Relaxed crystal structures

Ca3In4O9 (Cmm2), relaxed in HSE06:
{"group": "Cmm2", "cell": {"a": 15.506, "b": 17.888, "c": 5.632}, "sites": [["Ca", "2a", 0, 0, 0], ["Ca", "4d", 0.2207, 0, -0.0176], ["Ca", "4e", 0, 0.4094, 0.1135], ["Ca", "8f", 0.1261, 0.2104, 0.0214], ["In", "4d", 0.3873, 0, 0.6046], ["In", "4e", 0, 0.2633, 0.5101], ["In", "8f", 0.1093, 0.0955, 0.5021], ["In", "8f", 0.2002, 0.3299, 0.5444], ["O", "2b", 0, 0.5, 0.8008], ["O", "4c", 0.25, 0.25, 0.7812], ["O", "4d", 0.1089, 0, 0.3047], ["O", "4d", 0.4044, 0, 0.2529], ["O", "4e", 0, 0.1539, 0.3707], ["O", "4e", 0, 0.2665, 0.8648], ["O", "8f", 0.0977, 0.3119, 0.3231], ["O", "8f", 0.1083, 0.0877, 0.8561], ["O", "8f", 0.19, 0.4199, 0.7564], ["O", "8f", 0.1966, 0.1591, 0.3255]]}

Ca3In4O9 (Cmm2), relaxed in r2SCAN:
{"group": "Cmm2", "cell": {"a": 14.912, "b": 17.711, "c": 5.623}, "sites": [["Ca", "2a", 0, 0, 0], ["Ca", "4d", 0.2325, 0, -0.061], ["Ca", "4e", 0, 0.4057, 0.0082], ["Ca", "8f", 0.1236, 0.2101, -0.0178], ["In", "4d", 0.3784, 0, 0.4758], ["In", "4e", 0, 0.2591, 0.4331], ["In", "8f", 0.1223, 0.0947, 0.4922], ["In", "8f", 0.1923, 0.3162, 0.5001], ["O", "2b", 0, 0.5, 0.6633], ["O", "4c", 0.25, 0.25, 0.7816], ["O", "4d", 0.1269, 0, 0.2836], ["O", "4d", 0.3909, 0, 0.1163], ["O", "4e", 0, 0.1442, 0.3412], ["O", "4e", 0, 0.2743, 0.7925], ["O", "8f", 0.0933, 0.3236, 0.248], ["O", "8f", 0.1102, 0.0879, 0.8489], ["O", "8f", 0.2102, 0.4227, 0.6277], ["O", "8f", 0.1805, 0.1908, 0.3497]]}

Mg3Ga4O9 (Cmm2), relaxed in HSE06:
{"group": "Cmm2", "cell": {"a": 14.023, "b": 16.347, "c": 5.035}, "sites": [["Mg", "2a", 0, 0, 0], ["Mg", "4d", 0.2087, 0, -0.0243], ["Mg", "4e", 0, 0.4162, 0.2055], ["Mg", "8f", 0.1259, 0.2056, 0.0335], ["Ga", "4d", 0.3865, 0, 0.6816], ["Ga", "4e", 0, 0.2616, 0.533], ["Ga", "8f", 0.1076, 0.0956, 0.5035], ["Ga", "8f", 0.2032, 0.3333, 0.5722], ["O", "2b", 0, 0.5, 0.874], ["O", "4c", 0.25, 0.25, 0.8034], ["O", "4d", 0.1066, 0, 0.3129], ["O", "4d", 0.4039, 0, 0.3305], ["O", "4e", 0, 0.1545, 0.3821], ["O", "4e", 0, 0.2527, 0.8875], ["O", "8f", 0.0975, 0.3147, 0.3644], ["O", "8f", 0.1059, 0.0867, 0.8591], ["O", "8f", 0.1932, 0.4187, 0.801], ["O", "8f", 0.1973, 0.1573, 0.3381]]}

Sr3Ga4O9 (Cmm2), relaxed in HSE06:
{"group": "Cmm2", "cell": {"a": 14.691, "b": 17.226, "c": 5.545}, "sites": [["Sr", "2a", 0, 0, 0], ["Sr", "4d", 0.242, 0, 0.055], ["Sr", "4e", 0, 0.4006, 0.0921], ["Sr", "8f", 0.1323, 0.21, 0.0366], ["Ga", "4d", 0.3891, 0, 0.6079], ["Ga", "4e", 0, 0.2603, 0.5351], ["Ga", "8f", 0.1094, 0.0932, 0.5181], ["Ga", "8f", 0.1997, 0.3351, 0.5621], ["O", "2b", 0, 0.5, 0.7644], ["O", "4c", 0.25, 0.25, 0.7381], ["O", "4d", 0.101, 0, 0.3597], ["O", "4d", 0.3913, 0, 0.2827], ["O", "4e", 0, 0.1524, 0.4211], ["O", "4e", 0, 0.2703, 0.8575], ["O", "8f", 0.1002, 0.3021, 0.3804], ["O", "8f", 0.1161, 0.0896, 0.8392], ["O", "8f", 0.1658, 0.4143, 0.7619], ["O", "8f", 0.2079, 0.1361, 0.3551]]}

Mg3Ga4O9 (P-1), relaxed in HSE06:
{"group": "P-1", "cell": {"a": 6.466, "b": 8.265, "c": 8.539, "alpha": 83.06, "beta": 71.06, "gamma": 66.14}, "sites": [["Mg", "2i", 0.0403, -0.0023, 0.1969], ["Mg", "2i", 0.1851, 0.5569, 0.2202], ["Mg", "2i", 0.2988, 0.1528, 0.4511], ["Ga", "2i", 0.2643, 0.7547, 0.4571], ["Ga", "2i", 0.269, 0.5631, 0.7864], ["Ga", "2i", 0.3432, 0.1745, 0.8025], ["Ga", "2i", 0.4257, 0.7942, 0.923], ["O", "2i", 0.0038, 0.8216, 0.3788], ["O", "2i", 0.1363, 0.4023, 0.7968], ["O", "2i", 0.1383, 0.772, 0.6839], ["O", "2i", 0.2025, 0.0176, 0.8894], ["O", "2i", 0.3085, 0.2875, 0.2474], ["O", "2i", 0.2754, 0.6365, 0.9804], ["O", "2i", 0.4188, 0.5463, 0.341], ["O", "2i", 0.4036, 0.8663, 0.1249], ["O", "2i", 0.4651, 0.8826, 0.4205]]}

Mg3Al4O9 (Cmm2), relaxed in HSE06:
{"group": "Cmm2", "cell": {"a": 13.669, "b": 15.934, "c": 4.901}, "sites": [["Mg", "2a", 0, 0, 0], ["Mg", "4d", 0.2152, 0, -0.0131], ["Mg", "4e", 0, 0.4143, 0.1783], ["Mg", "8f", 0.1271, 0.208, 0.0384], ["Al", "4d", 0.3864, 0, 0.6658], ["Al", "4e", 0, 0.2612, 0.5322], ["Al", "8f", 0.1074, 0.0956, 0.5047], ["Al", "8f", 0.2038, 0.3332, 0.5729], ["O", "2b", 0, 0.5, 0.8393], ["O", "4c", 0.25, 0.25, 0.7929], ["O", "4d", 0.1044, 0, 0.3331], ["O", "4d", 0.4011, 0, 0.3181], ["O", "4e", 0, 0.1539, 0.4042], ["O", "4e", 0, 0.2587, 0.883], ["O", "8f", 0.0996, 0.309, 0.3757], ["O", "8f", 0.1085, 0.0882, 0.8552], ["O", "8f", 0.1859, 0.4177, 0.7883], ["O", "8f", 0.1992, 0.1526, 0.3468]]}
